Relaxed surfaces of Zr4Zn2O (Fd-3m)

Miller indices refer to the conventional cell with roughly a = 12.6 Å. A slab's termination, or an adsorbate's site, needn't be the most stable one. Unless it was free, the lattice is the bulk crystal's, which may come from another functional.

A (111) slab (4 O, 8 Zn and 16 Zr atoms), relaxed in RPBE with the first 11 atoms held:
28
Lattice="8.893 0 0 -4.4465 7.7016 0 0 0 20.628" pbc="T T F"
Zn 2.223 1.994 10
Zn 0.615 4.779 10
Zn 3.831 4.779 10
Zr -2.223 4.521 10.182
Zr -3.866 7.366 10.182
Zr -0.581 7.366 10.182
Zn 6.67 1.284 10.502
Zr 0 2.567 11.564
Zr 4.447 2.567 11.564
O -2.223 6.418 11.564
Zr 2.223 6.418 11.564
Zr 2.223 0.523 7.599
Zr -0.659 5.515 7.599
Zr 5.106 5.515 7.599
O -2.223 3.863 7.926
Zr 2.223 3.851 7.851
O -4.436 7.696 7.926
O -0.01 7.696 7.926
Zr -0.519 2.268 8.378
Zr 4.966 2.268 8.378
Zr 2.223 7.017 8.378
Zr 2.223 0.608 12.815
Zr -0.585 5.472 12.815
Zr 5.032 5.472 12.815
Zn 2.223 3.851 12.863
Zn 5.222 0.448 13.354
Zn 8.117 0.448 13.354
Zn 6.67 2.955 13.354

A (111) slab (4 O, 8 Zn and 16 Zr atoms), relaxed in RPBE with the first 16 atoms held:
28
Lattice="8.893 0 0 -4.4465 7.7016 0 0 0 20.628" pbc="T T F"
Zr 2.223 0.523 6.349
Zr -0.659 5.515 6.349
Zr 5.106 5.515 6.349
Zr 2.223 3.851 6.601
O -2.223 3.863 6.676
O -4.436 7.696 6.676
O -0.01 7.696 6.676
Zr -0.519 2.268 7.128
Zr 4.966 2.268 7.128
Zr 2.223 7.017 7.128
Zn 2.223 1.994 8.75
Zn 0.615 4.779 8.75
Zn 3.831 4.779 8.75
Zr -2.223 4.521 8.932
Zr -3.866 7.366 8.932
Zr -0.581 7.366 8.932
Zn 6.67 1.284 9.22
O -2.223 6.418 10.234
Zr 0.063 2.603 10.41
Zr 4.384 2.603 10.41
Zr 2.223 6.345 10.41
Zr 2.223 0.579 11.572
Zr -0.61 5.487 11.572
Zr 5.057 5.487 11.572
Zn 2.223 3.851 11.821
Zn 5.236 0.456 12.106
Zn 8.104 0.456 12.106
Zn 6.67 2.94 12.106

A (111) slab (4 O, 8 Zn and 16 Zr atoms), relaxed in RPBE with the first 12 atoms held:
28
Lattice="8.893 0 0 -4.4465 7.7016 0 0 0 20.628" pbc="T T F"
Zn 5.222 0.448 6.024
Zn 8.117 0.448 6.024
Zn 6.67 2.955 6.024
Zn 2.223 3.851 6.515
Zr 2.223 0.608 6.563
Zr -0.585 5.472 6.563
Zr 5.032 5.472 6.563
Zr 0 2.567 7.814
Zr 4.447 2.567 7.814
O -2.223 6.418 7.814
Zr 2.223 6.418 7.814
Zn 6.67 1.284 8.876
Zr -2.223 4.511 9.179
Zr -3.875 7.371 9.179
Zr -0.572 7.371 9.179
Zn 2.223 2.027 9.442
Zn 0.644 4.763 9.442
Zn 3.803 4.763 9.442
Zr -0.52 2.267 11.007
Zr 4.967 2.267 11.007
Zr 2.223 7.019 11.007
O -2.223 3.865 11.452
O -4.435 7.695 11.452
O -0.012 7.695 11.452
Zr 2.223 3.851 11.608
Zr 2.223 0.513 11.787
Zr -0.667 5.52 11.787
Zr 5.114 5.52 11.787

A (111) slab with H added as an adsorbate (1 H, 4 O, 8 Zn and 16 Zr atoms), relaxed in RPBE with the first 16 atoms held:
29
Lattice="8.893 0 0 -4.4465 7.7016 0 0 0 20.628" pbc="T T F"
Zr 2.223 0.523 6.349
Zr -0.659 5.515 6.349
Zr 5.106 5.515 6.349
Zr 2.223 3.851 6.601
O -2.223 3.863 6.676
O -4.436 7.696 6.676
O -0.01 7.696 6.676
Zr -0.519 2.268 7.128
Zr 4.966 2.268 7.128
Zr 2.223 7.017 7.128
Zn 2.223 1.994 8.75
Zn 0.615 4.779 8.75
Zn 3.831 4.779 8.75
Zr -2.223 4.521 8.932
Zr -3.866 7.366 8.932
Zr -0.581 7.366 8.932
Zn 6.669 1.284 9.214
O -2.223 6.418 10.205
Zr 0.045 2.593 10.388
Zr 4.401 2.594 10.389
Zr 2.224 6.367 10.387
Zr 2.224 0.554 11.582
Zr -0.63 5.499 11.581
Zr 5.078 5.499 11.582
Zn 2.223 3.852 11.685
Zn 5.241 0.458 12.091
Zn 8.1 0.458 12.091
Zn 6.67 2.934 12.09
H -2.222 6.418 12.716

A (111) slab with H added as an adsorbate (1 H, 4 O, 8 Zn and 16 Zr atoms), relaxed in RPBE with the first 12 atoms held:
29
Lattice="8.893 0 0 -4.4465 7.7016 0 0 0 20.628" pbc="T T F"
Zn 5.222 0.448 6.024
Zn 8.117 0.448 6.024
Zn 6.67 2.955 6.024
Zn 2.223 3.851 6.515
Zr 2.223 0.608 6.563
Zr -0.585 5.472 6.563
Zr 5.032 5.472 6.563
Zr 0 2.567 7.814
Zr 4.447 2.567 7.814
O -2.223 6.418 7.814
Zr 2.223 6.418 7.814
Zn 6.67 1.284 8.876
Zr -2.223 4.515 9.181
Zr -3.871 7.369 9.181
Zr -0.576 7.369 9.181
Zn 2.223 2.034 9.448
Zn 0.65 4.759 9.448
Zn 3.797 4.759 9.446
Zr -0.519 2.268 11
Zr 4.966 2.267 11
Zr 2.222 7.018 10.999
O -2.224 3.861 11.442
O -4.438 7.696 11.442
O -0.009 7.696 11.443
Zr 2.226 3.851 11.594
Zr 2.223 0.496 11.798
Zr -0.682 5.528 11.797
Zr 5.127 5.528 11.796
H -2.226 6.416 13.059

A (111) slab with H added as an adsorbate (1 H, 4 O, 8 Zn and 16 Zr atoms), relaxed in RPBE with the first 12 atoms held:
29
Lattice="8.893 0 0 -4.4465 7.7016 0 0 0 20.628" pbc="T T F"
Zn 5.222 0.448 6.024
Zn 8.117 0.448 6.024
Zn 6.67 2.955 6.024
Zn 2.223 3.851 6.515
Zr 2.223 0.608 6.563
Zr -0.585 5.472 6.563
Zr 5.032 5.472 6.563
Zr 0 2.567 7.814
Zr 4.447 2.567 7.814
O -2.223 6.418 7.814
Zr 2.223 6.418 7.814
Zn 6.67 1.284 8.876
Zr -2.223 4.516 9.172
Zr -3.87 7.369 9.172
Zr -0.576 7.369 9.172
Zn 2.223 2.079 9.482
Zn 0.688 4.737 9.482
Zn 3.758 4.737 9.483
Zr -0.588 2.228 11.036
Zr 5.035 2.228 11.037
Zr 2.224 7.097 11.037
O -2.223 3.928 11.425
O -4.38 7.663 11.425
O -0.066 7.663 11.425
Zr 2.223 3.851 11.723
Zr 2.224 0.522 11.785
Zr -0.659 5.515 11.785
Zr 5.106 5.515 11.785
H 6.671 1.284 12.091
